Relaxed structures: amorphous Zn45Ge24Sn23Ga8 oxide

A learned potential made each cell by melting and quenching, and DFT then relaxed it at 0 K.

A cell of the glass, with its volume free (Ga4Ge9O60Sn9Zn18), relaxed in r2SCAN+rVV10:
100
Lattice="10.8809 0 0 0 10.8809 0 0 0 10.8809" pbc="T T T"
Zn 3.594 1.423 0.047
Ge 0.244 2.97 0.138
O 10.432 4.598 0.094
O 3.391 8.65 0.235
O 8.287 7.586 0.254
O 0.728 7.291 0.357
O 3.11 5.016 0.607
Ge 7.009 2.922 0.679
Zn 1.826 9.576 0.715
Sn 9.71 10.685 0.737
O 6.327 1.267 0.828
O 5.66 6.888 0.89
O 2.499 0.555 1.246
Ga 4.777 5.384 1.3
O 5.672 3.764 1.464
Zn 4.692 8.543 1.651
O 0.799 3.066 1.824
O 8.32 3.313 1.784
Zn 9.587 4.875 1.84
O 6.161 9.711 2.036
Ga 0.559 7.21 2.171
Zn 8.142 7.953 2.189
O 10.682 0.742 2.265
Zn 2.121 4.474 2.285
O 9.048 9.692 2.331
Ge 6.314 0.469 2.485
O 9.743 6.672 2.551
O 1.205 8.933 2.588
Sn 1.682 1.39 2.855
O 7.843 1.09 3.135
O 4.351 5.218 3.083
O 1.581 6.05 3.231
O 5.121 1.346 3.368
O 2.84 2.95 3.382
O 3.828 8.198 3.41
Sn 4.826 3.29 3.581
Ga 8.278 2.995 3.732
O 7.45 7.02 3.704
O 9.41 4.488 3.828
Ge 2.447 9.176 3.837
O 2.802 0.018 3.93
Sn 9.566 0.195 3.855
Zn 3.471 6.463 4.208
O 6.692 3.76 4.308
Ge 8.766 6.115 4.392
O 0.543 1.049 4.669
O 9.129 1.933 5.046
Zn 0.802 5.621 5.047
O 9.597 9.67 5.209
O 10.16 6.737 5.334
O 4.543 3.843 5.489
O 1.862 9.044 5.497
O 1.027 3.853 5.711
Zn 1.915 0.069 5.802
Ge 6.315 4.654 5.904
O 7.918 5.508 5.928
O 2.516 6.334 5.886
O 7.148 10.735 6.006
Sn 10.749 2.361 6.215
Zn 2.821 3.266 6.237
O 5.398 6.213 6.275
Ge 8.583 9.86 6.605
O 4.523 1.225 6.963
O 1.753 1.619 6.973
Ge 5.815 0.054 7.147
Zn 9.487 6.905 7.126
Zn 1.853 7.908 7.111
Ga 3.791 5.908 7.157
Zn 6.321 7.588 7.337
O 8.102 8.332 7.271
O 6.628 3.746 7.388
O 5.173 9.315 7.439
O 3.689 4.201 7.849
O 9.606 10.766 7.785
O 9.681 2.709 7.855
Zn 2.964 0.736 8.221
O 0.184 7.763 8.181
O 2.213 9.783 8.249
Zn 5.289 2.704 8.255
O 3.454 7.276 8.324
O 6.709 0.916 8.473
Zn 7.754 4.741 8.625
O 9.311 5.781 8.667
Zn 0.227 9.637 8.699
O 1.461 5.291 8.87
Sn 8.673 1.433 8.971
O 6.493 6.335 9.003
Sn 3.931 8.989 9.217
O 4.265 0.108 9.618
Sn 2.851 4.191 9.682
Sn 0.01 6.295 9.721
O 7.554 3.096 9.904
O 5.91 8.854 9.938
O 1.657 2.603 10.04
O 4.383 2.867 9.975
Zn 6.277 10.734 10.249
O 8.259 10.784 10.282
Ge 6.756 7.366 10.398
O 9.945 1.728 10.645
O 0.293 10.014 10.553

A cell of the glass, with its volume free (Ga2Ge10O59Sn9Zn18), relaxed in r2SCAN+rVV10:
98
Lattice="10.7756 0 0 0 10.7756 0 0 0 10.7756" pbc="T T T"
Ge 8.271 2.969 0.108
O 10.058 6.508 0.09
O 0.145 9.278 0.14
Zn 9.388 10.62 0.067
Sn 2.17 3.489 0.367
Zn 3.062 6.588 0.394
O 4.763 7.493 0.372
O 9.59 1.859 0.506
O 6.68 2.457 0.654
O 1.646 1.597 0.917
O 8.654 4.406 1.036
Zn 6.814 0.523 1.251
O 3.931 2.877 1.338
Zn 4.323 9.022 1.323
O 2.548 9.818 1.303
O 0.852 4.202 1.646
O 1.83 7.036 1.83
Zn 3.254 0.943 1.926
O 5.141 10.688 1.893
Zn 0.034 2.454 2.022
Zn 0.024 5.954 2.021
O 8.437 10.444 1.991
O 7.349 6.694 2.067
Sn 0.948 8.947 2.294
Ge 7.951 5.062 2.494
O 10.101 7.823 2.496
Zn 4.783 3.918 2.75
Zn 8.34 8.431 2.667
O 4.3 5.849 2.789
O 0.278 10.756 2.754
Ge 9.439 0.326 3.34
O 6.567 4.434 3.294
O 4.304 8.354 3.317
O 9.447 5.239 3.449
Ga 2.897 6.988 3.407
O 9.623 2.071 3.508
Sn 5.898 6.866 3.542
O 6.752 8.726 3.713
O 3.464 0.604 3.84
Sn 5.247 10.156 3.946
O 1.748 8.479 4.081
O 6.492 0.892 4.337
O 4.31 3.261 4.533
O 1.609 2.857 4.797
O 2.205 6.046 4.822
Ge 3.134 2.002 4.858
O 7.604 6.363 4.887
O 9.049 10.371 4.875
Ge 9.369 5.694 5.262
Zn 10.373 2.446 5.351
O 5.156 6.471 5.522
O 10.096 7.298 5.525
O 10.528 4.385 5.622
Sn 7.587 0.549 5.943
Ga 1.54 4.682 5.879
Sn 1.343 7.724 5.927
Zn 4.509 4.442 6.021
O 5.328 9.818 5.968
O 8.669 2.15 6.338
O 3.394 1.344 6.483
Ge 6.88 5.962 6.495
O 2.923 8.646 6.67
Sn 4.762 8.086 6.811
O 8.554 5.358 6.898
Zn 9.257 8.422 6.88
O 0.299 9.319 6.869
O 6.147 4.426 6.987
O 0.637 1.64 7.065
O 2.879 4.063 7.101
O 1.258 6.146 7.199
Zn 7.817 3.473 7.429
O 6.724 7.469 7.431
O 8.103 9.849 7.354
Zn 4.606 0.332 7.578
O 6.474 0.968 7.691
Ge 0.576 10.761 7.772
Sn 2.458 2.28 8.021
O 4.392 6.749 8.314
Zn 2.63 5.841 8.499
O 2.103 0.17 8.695
O 9.733 7.614 8.705
O 5.455 9.395 8.729
Ge 7.022 10.317 8.686
O 10.146 0.299 9.01
O 4.107 1.893 9.083
Zn 10.258 2.258 9.053
O 8.592 3.22 9.184
O 1.207 3.107 9.36
Sn 5.866 7.354 9.531
O 7.215 5.757 9.632
O 1.909 7.425 9.695
Ge 8.567 6.826 9.907
Ge 0.267 7.758 9.955
O 7.538 0.172 10.203
O 3.178 4.915 10.211
O 7.581 8.283 10.198
Zn 5.052 2.597 10.487
Zn 1.668 10.714 10.563

A cell of the glass, with its volume free (Ga4Ge9O59Sn9Zn17), relaxed in r2SCAN+rVV10:
98
Lattice="10.833 0 0 0 10.833 0 0 0 10.833" pbc="T T T"
Zn 6.322 9.745 0.17
O 4.869 3.923 0.453
Ge 3.27 10.459 0.458
O 5.88 6.962 0.675
O 4.575 9.372 0.842
O 2.128 7.892 1.223
Zn 9.284 10.139 1.2
Ge 10.179 2.687 1.313
O 8.64 6.249 1.262
Zn 4.058 7.402 1.336
O 7.693 8.98 1.3
O 1.087 2.938 1.516
Ge 7.289 7.308 1.708
O 9.745 1.043 1.847
Zn 10.51 6.648 1.762
O 10.533 8.641 1.769
O 2.238 10.476 1.945
Ge 4.741 4.11 2.245
O 3.949 5.711 2.397
O 9.3 3.661 2.508
O 3.902 2.644 2.563
Ge 1.253 8.919 2.565
O 6.483 4.011 2.72
O 0.469 5.497 2.996
Zn 2.112 3.024 3.168
O 6.889 7.172 3.392
Zn 2.322 5.965 3.576
Ga 2.292 0.21 3.804
Zn 10.19 0.969 3.812
O 2.072 7.893 3.772
O 0.667 10.195 3.847
Ge 10.331 4.276 3.882
O 0.268 2.66 4.155
Ge 7.306 4.05 4.274
O 2.691 4.359 4.499
O 8.765 5.124 4.507
O 3.739 10.222 4.594
O 8.682 0.046 4.671
O 5.872 1.304 4.69
O 2.536 1.674 4.825
Zn 3.347 8.456 5.112
O 8.089 2.715 5.17
O 6.139 4.807 5.342
Sn 6.382 6.815 5.271
Ge 7.456 1.081 5.387
O 10.132 7.764 5.511
Zn 8.669 9.108 5.519
O 0.175 4.767 5.573
O 4.426 6.943 5.631
Sn 4.24 1.036 5.742
O 6.739 8.773 5.74
Sn 1.924 3.566 6.11
Sn 9.673 5.923 6.442
O 3.729 2.644 6.825
O 7.766 6.453 6.777
O 2.493 8.233 6.926
O 7.11 0.408 6.993
Sn 0.416 8.573 7.057
O 0.752 2.43 7.153
O 2.466 5.174 7.315
Ga 6.054 9.501 7.328
O 4.526 10.618 7.318
O 9.316 9.329 7.421
O 1.112 10.407 7.402
Sn 3.754 6.723 7.597
Zn 4.888 3.626 7.845
O 0.196 6.685 7.775
Zn 2.903 9.948 8.013
O 5.286 7.959 8.121
O 9.565 4.674 8.23
O 8.885 2.077 8.283
Zn 7.741 3.692 8.367
O 5.045 5.39 8.454
Zn 6.804 6.747 8.485
O 6.202 2.517 8.761
Sn 10.661 2.876 8.82
Ga 1.372 5.6 8.864
Sn 7.528 0.853 9.011
O 7.057 9.641 8.982
Ge 8.977 9.013 9.12
Zn 0.489 10.724 9.247
O 2.635 6.888 9.401
O 0.031 8.777 9.379
O 1.426 3.924 9.536
O 8.42 7.406 9.496
O 7.352 5.09 9.639
O 2.357 9.726 9.951
O 9.145 10.547 10.027
O 0.505 1.504 10.121
Sn 9.193 5.59 10.205
Zn 5.59 5.393 10.393
Ga 1.393 7.944 10.358
O 9.614 3.545 10.646
O 0.221 6.28 10.58
O 3.59 1.252 10.73
Zn 5.36 2.18 10.727
O 6.664 0.819 10.814
Zn 2.117 2.535 10.775

A cell of the glass, with its volume free (Ga2Ge10O59Sn9Zn18), relaxed in r2SCAN+rVV10:
98
Lattice="10.5974 0 0 0 10.5974 0 0 0 10.5974" pbc="T T T"
Sn 7.5 6.443 0.356
O 5.74 9.787 0.405
O 3.184 0.483 0.528
O 7 1.871 0.628
O 4.496 2.732 0.791
Zn 4.784 8.204 1.005
Ge 2.129 9.763 1.057
O 9.477 2.61 1.157
O 0.329 5.36 1.183
Zn 5.136 0.817 1.329
O 1.855 2.971 1.385
O 3.45 5.504 1.372
Ge 9.991 6.991 1.567
Zn 9.587 10.257 1.658
O 6.599 4.287 1.798
O 6.093 7.004 1.76
O 8.913 8.473 1.94
O 8.572 5.99 2.013
O 3.18 8.65 1.969
O 0.881 10.303 2.135
Sn 0.2 3.554 2.323
Sn 7.836 2.616 2.392
Zn 3.425 3.665 2.377
Zn 2.138 6.265 2.513
O 0.752 7.556 2.5
O 8.417 0.654 2.948
Ga 5.863 5.581 3.01
O 5.398 10.436 2.974
Zn 7.842 7.593 3.296
O 9.144 3.566 3.597
O 1.249 4.667 3.621
O 3.505 2.183 3.669
Zn 1.038 9.012 3.73
Zn 4.019 9.309 3.73
O 6.47 2.315 3.831
O 4.379 4.834 3.88
O 0.635 1.865 4.017
Sn 6.78 0.321 4.316
O 7.083 6.028 4.304
Ge 2.234 1.332 4.53
O 2.456 10.155 4.476
Zn 9.764 0.764 4.55
O 2.148 6.807 4.625
O 4.7 7.467 4.583
O 7.257 8.884 4.616
Zn 4.912 2.988 4.765
Zn 8.398 4.74 4.876
O 10.247 9.41 4.995
Ge 0.888 5.61 5.11
O 9.847 6.113 5.297
O 8.168 0.867 5.635
Sn 3.697 5.891 5.624
Ge 5.924 8.253 5.599
O 5.129 9.886 5.624
O 2.606 1.623 6.235
O 1.914 4.792 6.318
O 5.388 1.723 6.365
O 4.715 4.289 6.478
Ge 10.451 8.956 6.671
Zn 8.423 6.625 6.79
O 8 4.725 6.879
O 6.522 7.244 6.857
Sn 3.975 0.328 7.071
O 1.105 7.822 7.098
O 3.807 6.956 7.313
Zn 8.441 0.727 7.451
O 9.07 8.231 7.513
O 10.357 10.521 7.525
Ge 5.05 2.964 7.585
Zn 1.449 3.674 7.915
O 2.434 10.009 7.937
O 5.016 9.528 8.188
Ge 8.628 3.994 8.344
O 10.318 4.585 8.363
Zn 5.459 6.773 8.415
O 8.902 2.29 8.513
Sn 2.531 8.064 8.515
O 4.065 1.841 8.592
O 6.433 3.159 8.595
Ga 0.856 0.149 9.012
O 7.679 10.384 8.966
O 1.274 1.953 9.092
O 2.934 4.138 9.354
Zn 9.112 8.895 9.389
Ge 6.251 9.505 9.388
O 6.915 7.778 9.542
O 1.876 6.44 9.555
O 7.922 4.716 9.914
O 5.277 5.352 9.901
Zn 0.187 5.606 9.861
O 4.05 7.494 9.88
O 1.507 9.16 10.089
Ge 3.422 5.708 10.201
Zn 8.741 1.454 10.252
Sn 2.802 2.32 10.311
O 9.927 10.505 10.28
O 9.488 7.149 10.357
Sn 6.116 3.588 10.524

A cell of the glass, with its volume free (Ga4Ge9O59Sn9Zn17), relaxed in r2SCAN+rVV10:
98
Lattice="10.7168 0 0 0 10.7168 0 0 0 10.7168" pbc="T T T"
Ga 7.219 10.49 0.019
Zn 3.426 2.551 0.104
Zn 4.057 9.846 0.071
Zn 7.641 5.53 0.265
O 6.695 3.824 0.388
O 1.073 8.323 0.42
O 5.96 9.227 0.408
O 8.892 9.608 0.475
Zn 0.092 3.273 0.745
O 3.984 0.872 0.847
Ge 7.644 2.492 1.006
O 9.354 2.097 1.306
O 3.768 8.271 1.299
O 0.519 0.023 1.464
O 6.35 6.335 1.545
O 4.002 3.881 1.566
O 1.828 6.168 1.567
O 7.063 0.906 1.668
Zn 9.278 0.223 1.93
Zn 5.742 4.571 2.087
Sn 5.63 8.107 2.092
O 1.862 2.246 2.197
Sn 1.991 8.188 2.168
Zn 5.175 0.959 2.287
O 10.376 4.367 2.41
O 7.424 3.426 2.76
Ge 1.435 0.641 2.85
Ge 3.157 3.204 2.921
O 10.439 7.547 2.987
O 5.475 9.902 3.141
Sn 0.91 5.677 3.263
O 2.307 9.859 3.291
O 7.508 7.768 3.467
O 4.233 2.084 3.726
O 9.025 10.121 3.731
Sn 9.032 3.875 3.792
Ge 9.126 8.348 3.832
O 2.463 4.476 3.932
O 2.153 7.221 3.971
O 4.92 7.448 3.952
O 0.544 1.122 4.237
O 5.448 4.845 4.259
Zn 3.703 5.91 4.517
O 6.514 1.192 4.681
Sn 6.508 6.512 4.779
Ge 5.633 10.343 4.819
Zn 5.543 2.952 4.924
O 10.618 4.986 4.91
O 8.226 5.434 4.973
Zn 2.791 8.713 5.12
O 9.017 2.489 5.188
Sn 8.346 0.536 5.415
O 9.313 7.876 5.566
O 4.12 10.162 5.662
O 6.975 9.634 5.768
Ge 9.772 6.17 5.939
Zn 0.958 0.659 5.996
O 3.343 6.763 6.315
O 0.642 6.895 6.559
O 1.826 9.575 6.593
O 9.881 10.62 6.555
O 6.192 6.956 6.7
O 5.244 3.137 6.779
Zn 8.669 3.135 6.993
Zn 0.035 8.829 7.004
O 7.736 1.353 7.244
O 2.386 4.416 7.338
O 2.114 1.444 7.386
O 9.101 5.64 7.483
Ge 1.867 6.08 7.555
Zn 6.332 9.616 7.641
Ge 4.46 7.087 7.698
Sn 3.354 10.5 7.674
Ga 4.09 4.072 7.884
O 10.383 3.338 7.99
O 5.182 0.496 8.146
Zn 7.016 5.736 8.124
O 4.639 8.776 8.074
O 7.463 3.856 8.288
Zn 9.022 0.444 8.414
Sn 6.2 2.248 8.443
O 5.018 5.62 8.508
Ga 1.075 2.284 8.677
O 2.816 7.013 8.745
Ge 9.945 4.827 8.884
O 10.367 8.786 8.909
O 7.717 9.733 8.914
O 0.691 5.788 8.993
O 10.636 0.899 9.328
O 4.493 2.968 9.284
O 2.562 10.184 9.52
O 7.918 6.796 9.582
Ga 8.738 8.382 9.719
O 7.402 1.509 9.983
O 1.586 3.052 10.246
Sn 0.663 10.012 10.224
Zn 1.77 6.603 10.404
O 9.444 4.586 10.514

A cell of the glass, with its volume free (Ga2Ge10O59Sn9Zn18), relaxed in r2SCAN+rVV10:
98
Lattice="10.5143 0 0 0 10.5143 0 0 0 10.5143" pbc="T T T"
O 3.286 7.427 0.069
O 5.433 9.234 0.127
Zn 1.585 9.867 0.069
O 0.06 0.457 0.398
O 1.152 5.588 0.831
Zn 9.521 9.048 0.947
Zn 5.036 5.278 0.958
O 0.603 2.964 1.097
O 6.428 3.881 1.103
Zn 2.727 2.757 1.163
Ge 2.004 7.062 1.17
O 3.151 10.044 1.222
O 7.261 0.957 1.353
O 8.557 5.787 1.451
O 0.92 8.42 1.468
O 4.614 1.427 1.629
Zn 6.606 9.71 1.781
O 3.851 4.059 2.041
Zn 10.448 4.72 2.071
O 5.714 6.669 2.129
Sn 0.208 1.437 2.329
O 8.021 8.405 2.298
Sn 6.249 2.366 2.372
Ge 7.436 6.738 2.58
Ge 3.647 0.251 2.804
O 2.818 6.65 2.755
O 2.164 1.405 2.856
O 10.004 10.211 2.862
O 5.27 9.624 3.207
Ge 3.045 4.921 3.305
Zn 4.483 7.762 3.273
O 1.492 4.152 3.424
Zn 0.987 9.022 3.411
O 9.768 2.599 3.741
O 2.861 9.265 3.743
O 7.131 0.882 3.77
O 9.701 5.322 3.923
O 6.75 3.433 4.052
Zn 8.673 9.502 4.102
O 4.48 1.233 4.193
O 7.358 6.452 4.277
O 10.154 8.174 4.518
O 4.012 4.949 4.74
Zn 5.974 5.144 4.739
Ge 5.86 0.07 4.857
Sn 8.131 2.197 5.017
Sn 0.277 3.932 5.049
Ge 9.909 6.598 5.162
O 4.22 7.554 5.209
Zn 2.995 1.717 5.322
O 7.172 9.277 5.348
O 9.301 0.631 5.634
Ge 3.204 9.142 5.638
O 2.073 0.021 5.721
O 0.937 5.792 5.728
O 1.515 2.791 6.024
Zn 2.847 6.201 6.076
O 4.759 9.885 6.116
O 6.717 1.208 6.249
O 8.907 3.707 6.179
Zn 5.868 7.897 6.367
O 6.305 5.857 6.678
O 9.082 6.516 6.735
Zn 0.522 0.088 6.763
O 2.419 8.129 6.885
O 3.922 2.043 7.05
Sn 8.175 10.196 7.072
Ga 7.989 5.027 7.242
O 3.168 4.779 7.445
O 9.869 9.197 7.378
Zn 5.692 2.051 7.658
O 6.813 8.894 7.886
Sn 2.365 2.755 7.96
Zn 10.369 7.525 8.08
O 6.445 3.841 8.178
Sn 4.954 5.293 8.174
O 4.611 7.321 8.232
O 0.989 1.232 8.26
O 8.601 1.105 8.434
Ge 2.993 7.934 8.729
O 1.524 6.924 8.817
O 0.926 3.766 8.935
O 8.623 4.999 9.074
O 2.906 9.691 9.113
O 5.905 1.129 9.343
Sn 10.386 2.133 9.631
Zn 2.066 5.206 9.573
Ge 6.674 8.588 9.597
O 3.045 1.996 9.901
Zn 7.272 3.695 9.941
O 4.082 4.853 9.894
O 6.867 6.86 9.949
O 9.673 7.561 9.982
Ga 7.671 0.941 10.06
Sn 4.266 0.396 10.236
Ge 8.555 6.304 10.24
O 8.012 9.57 10.247
O 8.69 2.553 10.508
